Relaxed structures: F-43m NdPdBi(110) on F-43m BAs(110)

1 cell of NdPdBi(110) on 2 of BAs(110), with [1-10] along [001]; the film is strained by −0.5% and −0.5% in the plane and +0.6% along its normal. The learned potential PET-MAD placed the film on the substrate, for up to three pairs of terminations. DFT then relaxed up to 6 Å on each side of the interface, with the rest of the substrate held and the rest of the film rigid, and the same atoms of each slab alone.

The interface (28 As, 28 B, 10 Bi, 10 Nd and 10 Pd atoms), relaxed in r2SCAN+rVV10:
86
Lattice="0 4.7805 0 -6.7606 0 0 0 0 60.48" pbc="T T F"
As -3.384 1.116 7.091
As -0.004 1.116 7.091
B -5.073 2.119 7.618
B -1.693 2.119 7.618
As -5.071 3.611 8.932
As -1.69 3.611 8.932
B -3.381 4.776 8.917
B -0.001 4.776 8.917
As -6.758 1.188 10.618
As -3.378 1.188 10.618
B -5.068 2.383 10.635
B -1.688 2.383 10.635
B -3.38 0 12.311
B 0 0 12.311
As -5.07 3.585 12.311
As -1.69 3.585 12.311
As -3.38 1.195 14.001
As 0 1.195 14.001
B -5.07 2.39 14.001
B -1.69 2.39 14.001
B -3.38 0 15.691
B 0 0 15.691
As -5.07 3.585 15.691
As -1.69 3.585 15.691
As -3.38 1.195 17.381
As 0 1.195 17.381
B -5.07 2.39 17.381
B -1.69 2.39 17.381
B -3.38 0 19.071
B 0 0 19.071
As -5.07 3.585 19.071
As -1.69 3.585 19.071
As -3.38 1.195 20.761
As 0 1.195 20.761
B -5.07 2.39 20.761
B -1.69 2.39 20.761
B -3.38 0 22.451
B 0 0 22.451
As -5.07 3.585 22.451
As -1.69 3.585 22.451
As -3.38 1.195 24.142
As 0 1.195 24.142
B -5.07 2.39 24.142
B -1.69 2.39 24.142
B -0.002 0.007 25.841
As -5.082 3.591 25.829
As -1.682 3.58 25.845
B -3.381 4.762 25.801
As -3.401 1.232 27.478
B -5.086 2.399 27.494
B -1.686 2.354 27.52
As -6.749 1.181 27.574
B -3.415 4.55 28.807
As -1.73 3.582 29.232
B -6.746 4.709 29.214
As -5.062 3.47 29.328
Nd -3.8 0.913 31.338
Bi -0.383 0.807 31.567
Pd -1.992 3.162 31.656
Pd -5.262 0.836 33.863
Bi -3.619 3.24 33.887
Nd -0.214 3.209 33.924
Nd -3.623 0.833 36.304
Bi -0.232 0.832 36.304
Pd -1.926 3.221 36.306
Pd -5.306 0.831 38.724
Bi -3.613 3.222 38.722
Nd -0.243 3.223 38.722
Nd -3.623 0.833 41.14
Bi -0.232 0.832 41.141
Pd -1.926 3.221 41.142
Pd -5.306 0.831 43.561
Bi -3.613 3.222 43.559
Nd -0.243 3.223 43.559
Nd -3.623 0.833 45.977
Bi -0.232 0.832 45.977
Pd -1.926 3.221 45.979
Pd -5.306 0.831 48.397
Bi -3.613 3.222 48.395
Nd -0.243 3.223 48.395
Bi -0.269 0.831 50.833
Nd -3.632 0.833 50.883
Pd -1.916 3.22 50.86
Pd -5.301 0.829 53.077
Nd -0.238 3.224 53.283
Bi -3.604 3.223 53.364

The strained slab of F-43m NdPdBi(110) alone (10 Bi, 10 Nd and 10 Pd atoms), relaxed in r2SCAN+rVV10:
30
Lattice="0 4.7805 0 -6.7606 0 0 0 0 35.84" pbc="T T F"
Bi -0.212 0.895 6.918
Nd -3.612 0.895 7.116
Pd -1.93 3.286 7.249
Pd -5.28 0.895 9.449
Nd -0.262 3.285 9.441
Bi -3.66 3.285 9.471
Nd -3.635 0.896 11.874
Bi -0.243 0.895 11.875
Pd -1.937 3.284 11.876
Pd -5.318 0.894 14.294
Bi -3.624 3.285 14.293
Nd -0.254 3.286 14.293
Nd -3.635 0.896 16.711
Bi -0.243 0.895 16.711
Pd -1.937 3.284 16.713
Pd -5.318 0.894 19.131
Bi -3.624 3.285 19.129
Nd -0.254 3.286 19.129
Nd -3.635 0.896 21.547
Bi -0.243 0.895 21.548
Pd -1.937 3.284 21.549
Pd -5.318 0.894 23.968
Bi -3.624 3.285 23.966
Nd -0.254 3.286 23.966
Bi -0.28 0.893 26.403
Pd -1.927 3.282 26.43
Nd -3.643 0.895 26.453
Pd -5.312 0.891 28.647
Bi -3.615 3.286 28.934
Nd -0.249 3.287 28.853
